Relaxed structures: C2/c CaAl4O7(110) on C2/m Gd3BiO3(20-1)

2 cells of CaAl4O7(110) on 2 of Gd3BiO3(20-1), with [1-10] along [010]; the film is strained by +2.9% and −3.5% in the plane and +0.2% along its normal. The learned potential PET-MAD placed the film on the substrate, for up to three pairs of terminations. DFT then relaxed up to 6 Å on each side of the interface, with the rest of the substrate held and the rest of the film rigid, and the same atoms of each slab alone.

The interface (48 Al, 16 Bi, 12 Ca, 48 Gd and 132 O atoms), relaxed in r2SCAN+rVV10:
256
Lattice="-7.8693 0 0 -1.9673 -10.3994 0 0 0 60.48" pbc="T T F"
Bi -5.909 -4.817 6.513
Bi -1.974 -4.817 6.513
Gd -5.902 -1.46 7.592
Gd -1.967 -1.46 7.592
Gd -7.869 -7.624 8.358
Gd -3.935 -7.624 8.358
O -7.869 -1.696 8.537
O -3.935 -1.696 8.537
O -7.869 -10.027 8.807
O -3.934 -10.027 8.807
Gd -7.871 -4.03 9.054
Gd -3.937 -4.03 9.054
O -5.901 -7.988 9.283
O -1.966 -7.988 9.283
O -7.869 -6.078 9.852
O -3.935 -6.078 9.852
Gd -5.901 -10.154 9.992
Gd -1.966 -10.154 9.992
O -5.901 -3.936 10.189
O -1.966 -3.936 10.189
Gd -5.902 -6.286 10.921
Gd -1.967 -6.286 10.921
O -7.869 -1.459 11.617
O -3.934 -1.459 11.617
Gd -5.902 -2.61 11.898
Gd -1.967 -2.61 11.898
Bi -7.869 -8.622 12.458
Bi -3.935 -8.622 12.458
Bi -7.869 -4.8 13.237
Bi -3.935 -4.8 13.237
Gd -7.869 -0.413 13.797
Gd -3.935 -0.413 13.797
O -5.902 -1.522 14.104
O -1.967 -1.522 14.104
Gd -5.902 -7.152 14.835
Gd -1.967 -7.152 14.835
Gd -5.902 -3.397 15.468
Gd -1.967 -3.397 15.468
O -5.902 -9.622 15.679
O -1.967 -9.622 15.679
O -7.869 -7.375 15.935
O -3.935 -7.375 15.935
O -5.902 -5.443 16.331
O -1.967 -5.443 16.331
O -7.869 -3.196 16.587
O -3.935 -3.196 16.587
Gd -7.869 -9.421 16.797
Gd -3.935 -9.421 16.797
Gd -7.869 -5.666 17.43
Gd -3.935 -5.666 17.43
O -5.902 -0.896 18.162
O -1.967 -0.896 18.162
Gd -7.869 -2.006 18.468
Gd -3.935 -2.006 18.468
Bi -5.902 -8.018 19.028
Bi -1.967 -8.018 19.028
Bi -5.902 -4.196 19.807
Bi -1.967 -4.196 19.807
Gd -7.869 -10.208 20.367
Gd -3.935 -10.208 20.367
O -7.869 -0.918 20.674
O -3.935 -0.918 20.674
Gd -7.869 -6.547 21.405
Gd -3.935 -6.547 21.405
Gd -7.869 -2.792 22.038
Gd -3.935 -2.792 22.038
O -7.869 -9.017 22.249
O -3.935 -9.017 22.249
O -5.902 -6.77 22.505
O -1.967 -6.77 22.505
O -7.869 -4.839 22.901
O -3.935 -4.839 22.901
O -5.902 -2.591 23.157
O -1.967 -2.591 23.157
Gd -5.902 -8.816 23.367
Gd -1.967 -8.816 23.367
Gd -5.902 -5.062 24
Gd -1.967 -5.062 24
O -7.869 -0.292 24.732
O -3.935 -0.292 24.732
Gd -5.902 -1.401 25.038
Gd -1.967 -1.401 25.038
Bi -7.869 -7.413 25.598
Bi -3.935 -7.413 25.598
Bi -7.869 -3.591 26.378
Bi -3.935 -3.591 26.378
Gd -5.871 -9.622 26.809
Gd -2.002 -9.635 26.795
O -1.97 -0.324 27.243
O -5.903 -0.133 27.473
Gd -1.943 -5.862 27.996
Gd -5.925 -5.841 28.025
O -2.055 -8.278 28.507
O -5.852 -8.274 28.554
Gd -5.923 -1.998 28.946
Gd -1.954 -2.018 28.906
O -7.862 -6.204 29.077
O -3.948 -6.125 29.147
Gd -7.89 -8.527 29.374
Gd -3.934 -8.302 29.597
O -1.938 -4.2 29.571
O -5.905 -4.199 29.719
O -3.949 -2.17 30.048
O -7.866 -2.209 30.09
O -1.986 -0.074 30.336
O -5.941 -0.216 30.508
Gd -3.864 -4.432 30.618
Gd -7.863 -4.498 30.745
Gd -3.837 -0.441 31.528
Gd -7.973 -0.583 31.603
Bi -1.703 -7.18 31.693
Bi -6.56 -7.598 32.051
O -3.622 -4.213 32.99
O -7.437 -4.294 33.086
Al -2.482 -2.771 33.128
O -4.156 -9.714 33.167
Al -3.284 -8.225 33.511
O -7.028 -0.853 33.644
O -3.727 -1.506 33.745
Ca -5.84 -2.825 34.088
O -4.193 -6.924 34.234
Al -3.578 -5.285 34.422
Al -8.401 -4.763 34.473
O -1.601 -3.318 34.641
Al -2.896 -0.154 34.566
O -2.147 -8.722 34.78
Ca -6.225 -7.286 34.989
O -1.927 -5.845 35.012
Al -7.633 -0.018 35.043
O -5.91 -9.532 35.516
O -4.675 -4.426 35.494
O -1.416 -0.667 35.464
Al -1.784 -7.41 35.898
O -7.37 -5.15 35.85
Al -1.055 -2.323 35.966
O -7.177 -2.505 36.169
O -7.997 -7.749 36.363
O -8.75 -10.366 36.605
Al -5.899 -4.705 36.684
Al -7.059 -9.9 36.772
O -2.829 -7.625 37.282
O -5.632 -6.437 37.32
O -4.647 -1.197 37.292
O -1.947 -2.618 37.4
Al -6.289 -1.897 37.59
Al -7.168 -7.244 37.803
O -5.781 -3.651 38.127
Al -4.07 -6.807 38.165
Al -3.146 -1.607 38.168
O -6.777 -8.914 38.254
Ca -2.338 -9.666 38.553
Ca -1.354 -4.466 38.553
O -3.508 -5.275 38.743
O -2.524 -0.075 38.743
O -8.068 -6.445 39.006
O -7.084 -1.245 39.006
Al -5.5 -9.205 39.418
Al -4.516 -4.005 39.418
O -4.579 -7.744 39.565
O -3.595 -2.544 39.565
O -1.671 -8.474 40.401
O -0.688 -3.274 40.401
Al -8.619 -7.013 40.547
Al -7.635 -1.813 40.547
O -6.05 -9.773 40.96
O -5.067 -4.573 40.96
O -1.756 -5.744 41.227
O -0.773 -0.544 41.227
Ca -3.912 -6.552 41.411
Ca -2.928 -1.352 41.411
Al -2.14 -9.411 41.8
O -7.365 -7.378 41.781
Al -1.157 -4.211 41.8
O -6.381 -2.179 41.781
Al -6.904 -9.046 42.27
Al -5.92 -3.846 42.27
O -8.459 -9.84 42.616
O -7.476 -4.64 42.616
O -3.312 -8.444 42.655
O -2.329 -3.244 42.655
Al -7.062 -6.301 43.161
Al -6.078 -1.101 43.161
O -5.317 -6.239 43.37
O -4.334 -1.039 43.37
O -6.092 -8.781 43.802
O -5.108 -3.582 43.802
Al -4.348 -8.711 44.009
Al -3.365 -3.512 44.009
O -8.095 -6.569 44.517
O -7.112 -1.369 44.517
O -3.933 -10.371 44.557
O -2.95 -5.172 44.557
Al -4.504 -5.967 44.9
Al -3.521 -0.768 44.9
O -4.044 -7.636 45.39
Al -1.399 -5.602 45.372
O -3.06 -2.436 45.39
Al -0.415 -0.403 45.372
Ca -7.496 -8.463 45.758
Ca -6.513 -3.264 45.758
O -1.78 -9.272 45.948
O -0.797 -4.072 45.948
O -5.357 -5.242 46.211
O -4.373 -0.042 46.211
Al -2.789 -8.002 46.623
Al -1.806 -2.803 46.623
O -1.868 -6.541 46.769
O -0.884 -1.341 46.769
O -6.83 -7.271 47.606
O -5.846 -2.071 47.606
Al -5.908 -5.81 47.752
Al -4.925 -0.61 47.752
O -3.34 -8.57 48.165
O -2.356 -3.37 48.165
O -7.899 -9.741 48.432
O -6.915 -4.541 48.432
Ca -1.201 -5.349 48.616
Ca -0.217 -0.149 48.616
Al -7.283 -8.217 49.007
O -4.657 -6.18 48.982
Al -6.299 -3.017 49.007
O -3.674 -0.98 48.982
Al -4.205 -7.853 49.467
Al -3.221 -2.654 49.467
O -5.748 -8.657 49.838
O -4.764 -3.457 49.838
O -8.449 -7.257 49.877
O -7.465 -2.057 49.877
Al -5.321 -10.322 50.386
Al -4.337 -5.123 50.386
O -3.568 -10.218 50.553
O -2.584 -5.018 50.553
O -3.375 -7.538 50.976
O -2.391 -2.338 50.976
Al -1.646 -7.561 51.188
Al -0.662 -2.362 51.188
O -5.421 -5.43 51.705
O -4.438 -0.231 51.705
O -9.089 -9.184 51.849
O -8.105 -3.984 51.849
Al -2.858 -9.93 52.157
Al -1.875 -4.731 52.157
Al -7.486 -9.62 52.63
O -1.367 -6.461 52.589
Al -6.502 -4.42 52.63
O -0.383 -1.261 52.589
Ca -4.648 -7.308 52.99
Ca -3.665 -2.109 52.99
O -6.86 -8.086 53.151
O -5.876 -2.887 53.151
O -3.831 -9.247 53.346
O -2.847 -4.048 53.346
Al -7.786 -6.721 53.483
Al -6.803 -1.521 53.483
O -6.907 -5.406 54.012
O -5.924 -0.207 54.012

The strained slab of C2/c CaAl4O7(110) alone (48 Al, 12 Ca and 84 O atoms), relaxed in r2SCAN+rVV10:
144
Lattice="-7.8693 0 0 -1.9673 -10.3994 0 0 0 34.56" pbc="T T F"
O -4.509 -9.619 6.851
O -3.525 -4.42 6.851
Al -3.661 -8.296 7.392
Al -2.677 -3.096 7.392
O -7.63 -5.775 7.52
O -6.646 -0.575 7.52
O -4.586 -6.93 7.717
O -3.602 -1.73 7.717
Ca -6.795 -7.689 7.887
Ca -5.811 -2.49 7.887
Al -3.953 -5.396 8.232
Al -2.969 -0.196 8.232
O -2.208 -8.55 8.28
O -1.225 -3.35 8.28
Al -9.572 -10.277 8.709
Al -8.589 -5.078 8.709
O -2.353 -5.832 9.024
O -1.369 -0.632 9.024
O -6.024 -9.588 9.153
O -5.04 -4.388 9.153
Al -1.922 -7.455 9.681
Al -0.938 -2.255 9.681
O -8.063 -7.484 9.893
O -7.079 -2.285 9.893
O -8.861 -9.998 10.308
O -7.877 -4.799 10.308
Al -7.108 -9.897 10.474
Al -6.124 -4.697 10.474
O -2.995 -7.762 10.988
O -5.694 -6.362 11.025
O -2.011 -2.563 10.988
O -4.71 -1.163 11.025
Al -7.234 -7.169 11.402
Al -6.25 -1.97 11.402
O -6.783 -8.842 11.879
Al -4.16 -6.802 11.861
O -5.8 -3.643 11.879
Al -3.177 -1.602 11.861
Ca -2.373 -9.672 12.248
Ca -1.389 -4.472 12.248
O -3.543 -5.28 12.438
O -2.559 -0.081 12.438
O -8.103 -6.45 12.7
O -7.119 -1.25 12.7
Al -5.535 -9.211 13.113
Al -4.552 -4.011 13.113
O -4.614 -7.749 13.259
O -3.63 -2.55 13.259
O -1.706 -8.479 14.095
O -0.723 -3.28 14.095
Al -8.654 -7.018 14.241
Al -7.671 -1.819 14.241
O -6.085 -9.778 14.655
O -5.102 -4.578 14.655
O -1.792 -5.75 14.922
O -0.808 -0.55 14.922
Ca -3.947 -6.558 15.105
Ca -2.963 -1.358 15.105
Al -2.175 -9.416 15.495
O -7.4 -7.384 15.475
Al -1.192 -4.217 15.495
O -6.416 -2.184 15.475
Al -6.939 -9.051 15.965
Al -5.955 -3.851 15.965
O -8.494 -9.845 16.311
O -3.348 -8.449 16.35
O -7.511 -4.646 16.311
O -2.364 -3.249 16.35
Al -7.097 -6.307 16.855
Al -6.113 -1.107 16.855
O -5.352 -6.244 17.065
O -4.369 -1.044 17.065
O -6.127 -8.787 17.496
O -5.144 -3.587 17.496
Al -4.383 -8.717 17.703
Al -3.4 -3.517 17.703
O -8.13 -6.575 18.211
O -7.147 -1.375 18.211
O -3.968 -10.377 18.251
O -2.985 -5.177 18.251
Al -4.539 -5.973 18.595
Al -3.556 -0.773 18.595
O -4.079 -7.641 19.084
Al -1.434 -5.608 19.066
O -3.095 -2.441 19.084
Al -0.45 -0.408 19.066
Ca -7.532 -8.469 19.452
Ca -6.548 -3.269 19.452
O -1.816 -9.277 19.643
O -0.832 -4.077 19.643
O -5.392 -5.247 19.905
O -4.408 -0.047 19.905
Al -2.824 -8.008 20.318
Al -1.841 -2.808 20.318
O -1.903 -6.546 20.464
O -0.919 -1.347 20.464
O -6.865 -7.277 21.3
O -5.881 -2.077 21.3
Al -5.943 -5.815 21.446
Al -4.96 -0.616 21.446
O -3.375 -8.575 21.86
O -2.391 -3.375 21.86
O -7.934 -9.746 22.127
O -6.95 -4.547 22.127
Ca -1.236 -5.354 22.31
Ca -0.252 -0.155 22.31
Al -7.318 -8.222 22.702
O -4.692 -6.185 22.677
Al -6.334 -3.022 22.702
O -3.709 -0.986 22.677
Al -4.24 -7.859 23.161
Al -3.256 -2.659 23.161
O -5.783 -8.662 23.532
O -4.799 -3.462 23.532
O -8.484 -7.262 23.571
O -7.5 -2.062 23.571
Al -5.356 -10.328 24.081
Al -4.372 -5.128 24.081
O -3.603 -10.223 24.248
O -2.619 -5.023 24.248
O -3.41 -7.543 24.67
O -2.426 -2.343 24.67
Al -1.681 -7.567 24.883
Al -0.697 -2.367 24.883
O -5.457 -5.436 25.4
O -4.473 -0.236 25.4
O -9.124 -9.189 25.544
O -8.14 -3.99 25.544
Al -2.894 -9.936 25.851
Al -1.91 -4.736 25.851
Al -7.521 -9.625 26.324
O -1.402 -6.467 26.284
Al -6.538 -4.426 26.324
O -0.418 -1.267 26.284
Ca -4.683 -7.314 26.684
Ca -3.7 -2.114 26.684
O -6.895 -8.092 26.845
O -5.912 -2.892 26.845
O -3.866 -9.253 27.041
O -2.882 -4.053 27.041
Al -7.821 -6.726 27.177
Al -6.838 -1.527 27.177
O -6.942 -5.412 27.706
O -5.959 -0.212 27.706
